Relaxed crystal structures

Sc15HfO24 (R-3), relaxed in r2SCAN:
{"group": "R-3", "cell": {"a": 13.936, "c": 8.538}, "sites": [["Hf", "3a", 0, 0, 0], ["Sc", "9e", 0.5, 0, 0], ["Sc", "18f", 0.1076, 0.1788, 0.64], ["Sc", "18f", 0.8941, 0.3208, 0.358], ["O", "18f", 0.9191, 0.0704, 0.1184], ["O", "18f", 0.1698, 0.6029, 0.0563], ["O", "18f", 0.5188, 0.9913, 0.7539], ["O", "18f", 0.3938, 0.3333, 0.072]]}

La8Sc7HfO24 (P-1), relaxed in r2SCAN:
{"group": "P-1", "cell": {"a": 8.131, "b": 8.142, "c": 8.104, "alpha": 90.02, "beta": 90.01, "gamma": 91.12}, "sites": [["Hf", "1a", 0, 0, 0], ["Sc", "1b", 0, 0, 0.5], ["Sc", "1c", 0, 0.5, 0], ["Sc", "1d", 0.5, 0, 0], ["Sc", "1e", 0.5, 0.5, 0], ["Sc", "1f", 0.5, 0, 0.5], ["Sc", "1g", 0, 0.5, 0.5], ["Sc", "1h", 0.5, 0.5, 0.5], ["La", "2i", 0.225, 0.7665, 0.2543], ["La", "2i", 0.7195, 0.2703, 0.2523], ["La", "2i", 0.2333, 0.2835, 0.2514], ["La", "2i", 0.7282, 0.776, 0.2548], ["O", "2i", 0.0634, 0.0331, 0.2473], ["O", "2i", 0.5628, 0.5321, 0.2503], ["O", "2i", 0.966, 0.4359, 0.2495], ["O", "2i", 0.4691, 0.935, 0.2498], ["O", "2i", 0.454, 0.2492, 0.0527], ["O", "2i", 0.9528, 0.7521, 0.0501], ["O", "2i", 0.7535, 0.0467, 0.051], ["O", "2i", 0.2501, 0.5462, 0.0535], ["O", "2i", 0.4519, 0.2499, 0.4507], ["O", "2i", 0.9518, 0.7497, 0.449], ["O", "2i", 0.7507, 0.0491, 0.4501], ["O", "2i", 0.2507, 0.5471, 0.4499]]}

La7Sc8ThO24 (Pm), relaxed in r2SCAN:
{"group": "Pm", "cell": {"a": 8.125, "b": 8.084, "c": 8.126, "beta": 91.38}, "sites": [["Th", "1a", 0.2107, 0, 0.7724], ["La", "1a", 0.7215, 0, 0.2715], ["La", "1a", 0.2319, 0, 0.2807], ["La", "1a", 0.7287, 0, 0.7804], ["La", "1b", 0.778, 0.5, 0.2304], ["La", "1b", 0.2801, 0.5, 0.7338], ["La", "1b", 0.7674, 0.5, 0.7207], ["La", "1b", 0.2708, 0.5, 0.2214], ["Sc", "2c", -0.0014, 0.251, 0.0026], ["Sc", "2c", 0.4993, 0.2497, 0], ["Sc", "2c", 0, 0.2508, 0.4997], ["Sc", "2c", 0.501, 0.2497, 0.5015], ["O", "1a", 0.0702, 0, 0.0305], ["O", "1a", 0.566, 0, 0.5318], ["O", "1a", 0.9692, 0, 0.4352], ["O", "1a", 0.4563, 0, 0.9275], ["O", "1b", 0.9354, 0.5, 0.9677], ["O", "1b", 0.4318, 0.5, 0.4698], ["O", "1b", 0.0341, 0.5, 0.5682], ["O", "1b", 0.5299, 0.5, 0.0625], ["O", "2c", 0.4513, 0.2, 0.2505], ["O", "2c", 0.9608, 0.1884, 0.7504], ["O", "2c", 0.7495, 0.1957, 0.0471], ["O", "2c", 0.2515, 0.1912, 0.5579], ["O", "2c", 0.5509, 0.3008, 0.7509], ["O", "2c", 0.0504, 0.3006, 0.2526], ["O", "2c", 0.2485, 0.2952, 0.9474], ["O", "2c", 0.7503, 0.3019, 0.4543]]}

La7Sc8ThO24 (Pm), relaxed in HSE06:
{"group": "Pm", "cell": {"a": 8.109, "b": 8.066, "c": 8.11, "beta": 91.44}, "sites": [["Th", "1a", 0.2087, 0, 0.7738], ["La", "1a", 0.7215, 0, 0.2711], ["La", "1a", 0.2305, 0, 0.2807], ["La", "1a", 0.7285, 0, 0.7816], ["La", "1b", 0.7779, 0.5, 0.2275], ["La", "1b", 0.2804, 0.5, 0.7342], ["La", "1b", 0.7681, 0.5, 0.7205], ["La", "1b", 0.2709, 0.5, 0.2216], ["Sc", "2c", -0.0013, 0.2509, 0.0026], ["Sc", "2c", 0.4986, 0.2495, 0], ["Sc", "2c", 0, 0.2509, 0.4994], ["Sc", "2c", 0.5012, 0.2495, 0.5015], ["O", "1a", 0.0704, 0, 0.0311], ["O", "1a", 0.5689, 0, 0.5315], ["O", "1a", 0.9693, 0, 0.4331], ["O", "1a", 0.457, 0, 0.9256], ["O", "1b", 0.9334, 0.5, 0.9682], ["O", "1b", 0.4297, 0.5, 0.4705], ["O", "1b", 0.0338, 0.5, 0.5709], ["O", "1b", 0.528, 0.5, 0.064], ["O", "2c", 0.4506, 0.1991, 0.2509], ["O", "2c", 0.9597, 0.1874, 0.7495], ["O", "2c", 0.749, 0.1957, 0.0478], ["O", "2c", 0.2517, 0.1906, 0.5589], ["O", "2c", 0.5517, 0.3015, 0.7506], ["O", "2c", 0.0525, 0.3007, 0.2536], ["O", "2c", 0.2483, 0.2954, 0.9465], ["O", "2c", 0.7503, 0.3028, 0.4528]]}

CaYSc4O8 (Pmn21), relaxed in r2SCAN:
{"group": "Pmn2_1", "cell": {"a": 3.127, "b": 9.429, "c": 11.126}, "sites": [["Y", "2a", 0, 0.5034, 0.658], ["Ca", "2a", 0, 0.004, 0.8479], ["Sc", "2a", 0, 0.1696, 0.1074], ["Sc", "2a", 0, 0.6693, 0.3946], ["Sc", "2a", 0, 0.1756, 0.6117], ["Sc", "2a", 0, 0.6776, 0.8902], ["O", "2a", 0, 0.9627, 0.1765], ["O", "2a", 0, 0.4613, 0.3202], ["O", "2a", 0, 0.8713, 0.4765], ["O", "2a", 0, 0.3791, 0.0245], ["O", "2a", 0, 0.2794, 0.7799], ["O", "2a", 0, 0.7589, 0.713], ["O", "2a", 0, 0.1688, 0.4244], ["O", "2a", 0, 0.6646, 0.078]]}

Sr3LaSc8O16 (Pm), relaxed in r2SCAN:
{"group": "Pm", "cell": {"a": 9.697, "b": 3.186, "c": 11.339, "beta": 89.95}, "sites": [["La", "1a", 0.7552, 0, 0.6585], ["Sr", "1a", 0.2555, 0, 0.8464], ["Sr", "1b", 0.7457, 0.5, 0.1547], ["Sr", "1b", 0.2444, 0.5, 0.3449], ["Sc", "1a", 0.4211, 0, 0.1063], ["Sc", "1a", 0.921, 0, 0.3933], ["Sc", "1b", 0.0808, 0.5, 0.6049], ["Sc", "1b", 0.5787, 0.5, 0.8967], ["Sc", "1a", 0.4282, 0, 0.6083], ["Sc", "1a", 0.9311, 0, 0.8924], ["Sc", "1b", 0.0704, 0.5, 0.1101], ["Sc", "1b", 0.5694, 0.5, 0.3888], ["O", "1a", 0.2086, 0, 0.1595], ["O", "1a", 0.708, 0, 0.3393], ["O", "1b", 0.2916, 0.5, 0.6614], ["O", "1b", 0.7922, 0.5, 0.8397], ["O", "1a", 0.1166, 0, 0.4798], ["O", "1a", 0.6172, 0, 0.0209], ["O", "1b", 0.3842, 0.5, 0.979], ["O", "1b", 0.8823, 0.5, 0.5206], ["O", "1a", 0.5272, 0, 0.7816], ["O", "1a", 0.0176, 0, 0.715], ["O", "1b", 0.9793, 0.5, 0.2828], ["O", "1b", 0.4782, 0.5, 0.2169], ["O", "1a", 0.4249, 0, 0.4266], ["O", "1a", 0.9254, 0, 0.0744], ["O", "1b", 0.0761, 0.5, 0.9263], ["O", "1b", 0.5764, 0.5, 0.5733]]}

CaGdSc4O8 (Pmn21), relaxed in r2SCAN:
{"group": "Pmn2_1", "cell": {"a": 3.138, "b": 9.451, "c": 11.167}, "sites": [["Gd", "2a", 0, 0.5034, 0.658], ["Ca", "2a", 0, 0.005, 0.8474], ["Sc", "2a", 0, 0.1691, 0.107], ["Sc", "2a", 0, 0.6701, 0.3946], ["Sc", "2a", 0, 0.175, 0.611], ["Sc", "2a", 0, 0.6793, 0.8899], ["O", "2a", 0, 0.9619, 0.1754], ["O", "2a", 0, 0.4599, 0.3252], ["O", "2a", 0, 0.8722, 0.4766], ["O", "2a", 0, 0.376, 0.023], ["O", "2a", 0, 0.2772, 0.7803], ["O", "2a", 0, 0.7622, 0.7134], ["O", "2a", 0, 0.1679, 0.424], ["O", "2a", 0, 0.669, 0.0769]]}

CaNdSc4O8 (P21/c), relaxed in r2SCAN:
{"group": "P2_1/n", "cell": {"a": 6.309, "b": 11.206, "c": 9.518, "beta": 90.01}, "sites": [["Nd", "4e", 0.125, 0.6564, 0.7539], ["Ca", "4e", 0.6249, 0.6542, 0.7535], ["Sc", "4e", 0.1253, 0.1051, 0.4197], ["Sc", "4e", 0.6245, 0.107, 0.4199], ["Sc", "4e", 0.1248, 0.611, 0.4241], ["Sc", "4e", 0.6253, 0.6094, 0.4293], ["O", "4e", 0.1281, 0.1723, 0.2111], ["O", "4e", 0.621, 0.1745, 0.2116], ["O", "4e", 0.1255, 0.477, 0.1226], ["O", "4e", 0.6246, 0.4774, 0.1226], ["O", "4e", 0.1242, 0.7802, 0.5266], ["O", "4e", 0.626, 0.7857, 0.5134], ["O", "4e", 0.1282, 0.4249, 0.4198], ["O", "4e", 0.6216, 0.4231, 0.4192]]}

Nd7Sc8ThO24 (Pm), relaxed in r2SCAN:
{"group": "Pm", "cell": {"a": 8.063, "b": 8.014, "c": 8.074, "beta": 92.28}, "sites": [["Th", "1a", 0.2063, 0, 0.7734], ["Nd", "1a", 0.7153, 0, 0.2728], ["Nd", "1a", 0.2285, 0, 0.2865], ["Nd", "1a", 0.7264, 0, 0.7873], ["Nd", "1b", 0.7882, 0.5, 0.2264], ["Nd", "1b", 0.2872, 0.5, 0.7307], ["Nd", "1b", 0.7716, 0.5, 0.7166], ["Nd", "1b", 0.2727, 0.5, 0.2142], ["Sc", "2c", 1.0002, 0.2502, 0.0019], ["Sc", "2c", 0.5006, 0.2506, 0.0012], ["Sc", "2c", -0.0012, 0.2523, 0.4986], ["Sc", "2c", 0.5019, 0.2508, 0.5002], ["O", "1a", 0.076, 0, 0.0368], ["O", "1a", 0.5736, 0, 0.5344], ["O", "1a", 0.9681, 0, 0.4277], ["O", "1a", 0.4608, 0, 0.9237], ["O", "1b", 0.9259, 0.5, 0.9659], ["O", "1b", 0.4237, 0.5, 0.4676], ["O", "1b", 0.0344, 0.5, 0.5788], ["O", "1b", 0.5343, 0.5, 0.0733], ["O", "2c", 0.4478, 0.194, 0.2503], ["O", "2c", 0.9508, 0.188, 0.7481], ["O", "2c", 0.7497, 0.191, 0.0519], ["O", "2c", 0.2519, 0.1906, 0.558], ["O", "2c", 0.5531, 0.3057, 0.7511], ["O", "2c", 0.0534, 0.3079, 0.254], ["O", "2c", 0.2499, 0.3041, 0.947], ["O", "2c", 0.7491, 0.3068, 0.4482]]}

CaYSc4O8 (P21/m), relaxed in r2SCAN:
{"group": "P2_1/m", "cell": {"a": 9.42, "b": 3.128, "c": 11.129, "beta": 89.71}, "sites": [["Y", "2e", 0.7544, 0.25, 0.6582], ["Ca", "2e", 0.2533, 0.25, 0.8479], ["Sc", "2e", 0.4209, 0.25, 0.106], ["Sc", "2e", 0.9183, 0.25, 0.393], ["Sc", "2e", 0.4251, 0.25, 0.6113], ["Sc", "2e", 0.9275, 0.25, 0.8901], ["O", "2e", 0.2118, 0.25, 0.1781], ["O", "2e", 0.712, 0.25, 0.3221], ["O", "2e", 0.1269, 0.25, 0.4761], ["O", "2e", 0.6238, 0.25, 0.0232], ["O", "2e", 0.5297, 0.25, 0.7792], ["O", "2e", 0.0075, 0.25, 0.7124], ["O", "2e", 0.4154, 0.25, 0.424], ["O", "2e", 0.9185, 0.25, 0.0779]]}

Ca4Sc7ZrO16 (Pmc21), relaxed in r2SCAN:
{"group": "Pmc2_1", "cell": {"a": 6.28, "b": 11.161, "c": 9.464}, "sites": [["Zr", "2a", 0, 0.8557, 0.4172], ["Sc", "2b", 0.5, 0.8551, 0.4184], ["Sc", "4c", 0.2519, 0.6414, 0.5815], ["Sc", "2a", 0, 0.3618, 0.4311], ["Sc", "2b", 0.5, 0.3622, 0.4295], ["Sc", "4c", 0.2521, 0.1405, 0.5704], ["Ca", "2a", 0, 0.4069, 0.7552], ["Ca", "2b", 0.5, 0.4033, 0.7559], ["Ca", "4c", 0.2525, 0.0975, 0.2459], ["O", "2a", 0, 0.9238, 0.2095], ["O", "2b", 0.5, 0.9227, 0.209], ["O", "4c", 0.2497, 0.5791, 0.791], ["O", "2a", 0, 0.2245, 0.1205], ["O", "2b", 0.5, 0.2262, 0.1216], ["O", "4c", 0.2484, 0.2743, 0.875], ["O", "2a", 0, 0.5345, 0.5211], ["O", "2b", 0.5, 0.5344, 0.5196], ["O", "4c", 0.2489, 0.9685, 0.4781], ["O", "2a", 0, 0.1752, 0.4186], ["O", "2b", 0.5, 0.1751, 0.419], ["O", "4c", 0.2506, 0.3265, 0.581]]}

La7Sc8ThO24 (P1), relaxed in r2SCAN:
{"group": "P1", "cell": {"a": 8.197, "b": 8.198, "c": 8.144, "alpha": 90.95, "beta": 91.1, "gamma": 89.91}, "sites": [["Th", "1a", 1.0132, 0.2329, -0.0217], ["La", "1a", 0.7199, 0.004, 0.2715], ["La", "1a", 0.2422, -0.0036, 0.3028], ["La", "1a", 0.7162, -0.0096, 0.7695], ["La", "1a", 0.7805, 0.5047, 0.2401], ["La", "1a", 0.2832, 0.5008, 0.7229], ["La", "1a", 0.7596, 0.4973, 0.7155], ["La", "1a", 0.2715, 0.5048, 0.2281], ["Sc", "1a", 0.2363, 0.9223, 0.8019], ["Sc", "1a", 0.4953, 0.2468, -0.0046], ["Sc", "1a", -0.0003, 0.2492, 0.5001], ["Sc", "1a", 0.4959, 0.251, 0.4973], ["Sc", "1a", 0.9981, 0.7482, 0.0059], ["Sc", "1a", 0.5053, 0.7438, 0.0043], ["Sc", "1a", 0.0009, 0.7561, 0.5096], ["Sc", "1a", 0.5023, 0.7503, 0.5016], ["O", "1a", 0.0976, 0.9786, 0.046], ["O", "1a", 0.5573, 0.0017, 0.5228], ["O", "1a", 0.967, 0.0015, 0.4297], ["O", "1a", 0.4524, -0.006, 0.92], ["O", "1a", 0.9252, 0.5065, 0.9624], ["O", "1a", 0.4458, 0.5046, 0.4673], ["O", "1a", 0.0286, 0.505, 0.57], ["O", "1a", 0.544, 0.5012, 0.067], ["O", "1a", 0.4499, 0.1943, 0.2441], ["O", "1a", 0.8945, 0.2217, 0.726], ["O", "1a", 0.7387, 0.178, 0.0379], ["O", "1a", 0.2471, 0.217, 0.5322], ["O", "1a", 0.5376, 0.306, 0.7464], ["O", "1a", 0.0413, 0.3115, 0.2509], ["O", "1a", 0.2642, 0.3438, 0.969], ["O", "1a", 0.7436, 0.301, 0.4345], ["O", "1a", 0.4518, 0.7941, 0.2527], ["O", "1a", 0.9654, 0.8196, 0.7588], ["O", "1a", 0.7495, 0.8089, 0.0469], ["O", "1a", 0.2525, 0.8031, 0.564], ["O", "1a", 0.5475, 0.703, 0.7506], ["O", "1a", 0.0466, 0.6937, 0.2566], ["O", "1a", 0.2523, 0.6997, 0.9467], ["O", "1a", 0.752, 0.7072, 0.4641]]}

La7Sc8ThO24 (P-1), relaxed in r2SCAN:
{"group": "P-1", "cell": {"a": 8.125, "b": 8.127, "c": 16.168, "alpha": 90.01, "beta": 90.01, "gamma": 91.37}, "sites": [["Th", "2i", 0.9607, 0.0201, 0.1259], ["La", "2i", 0.4713, 0.5217, 0.1253], ["La", "2i", 0.9813, 0.5297, 0.1257], ["La", "2i", 0.4798, 0.0307, 0.1263], ["La", "2i", 0.0302, 0.9819, 0.3756], ["La", "2i", 0.5279, 0.4808, 0.3756], ["La", "2i", 0.02, 0.471, 0.3759], ["La", "2i", 0.5182, 0.9709, 0.3764], ["Sc", "2i", 0.2495, 0.2505, 0], ["Sc", "2i", 0.2524, 0.7493, 0.0006], ["Sc", "2i", 0.2493, 0.2493, 0.25], ["Sc", "2i", 0.2521, 0.7509, 0.25], ["Sc", "2i", 0.7494, 0.2522, 0.2506], ["Sc", "2i", 0.7499, 0.7484, 0.2506], ["Sc", "2i", 0.2496, 0.25, 0.5004], ["Sc", "2i", 0.2498, 0.7497, 0.5002], ["O", "2i", 0.8226, 0.2786, 0.1243], ["O", "2i", 0.3161, 0.7827, 0.1246], ["O", "2i", 0.7204, 0.6855, 0.1248], ["O", "2i", 0.2056, 0.1756, 0.1242], ["O", "2i", 0.1843, 0.718, 0.3744], ["O", "2i", 0.6851, 0.2181, 0.3745], ["O", "2i", 0.2812, 0.3133, 0.3746], ["O", "2i", 0.7835, 0.816, 0.3744], ["O", "2i", 0.2001, 0.4987, 0.025], ["O", "2i", 0.7093, -0.0005, 0.0314], ["O", "2i", 0.4988, 0.2939, 0.0273], ["O", "2i", 0.0024, 0.8109, 0.0271], ["O", "2i", 0.2024, 0.4995, 0.2239], ["O", "2i", 0.7117, -0.0002, 0.2192], ["O", "2i", 0.5, 0.2957, 0.2217], ["O", "2i", 0.0021, 0.8066, 0.2206], ["O", "2i", 0.8016, 0.5014, 0.2744], ["O", "2i", 0.3019, 0.0006, 0.2753], ["O", "2i", 0.5008, 0.7027, 0.275], ["O", "2i", -0.001, 0.1958, 0.2722], ["O", "2i", 0.7981, 0.5006, 0.4746], ["O", "2i", 0.2983, 0.0002, 0.4747], ["O", "2i", 0.4996, 0.702, 0.4743], ["O", "2i", -0.0006, 0.2024, 0.4742]]}
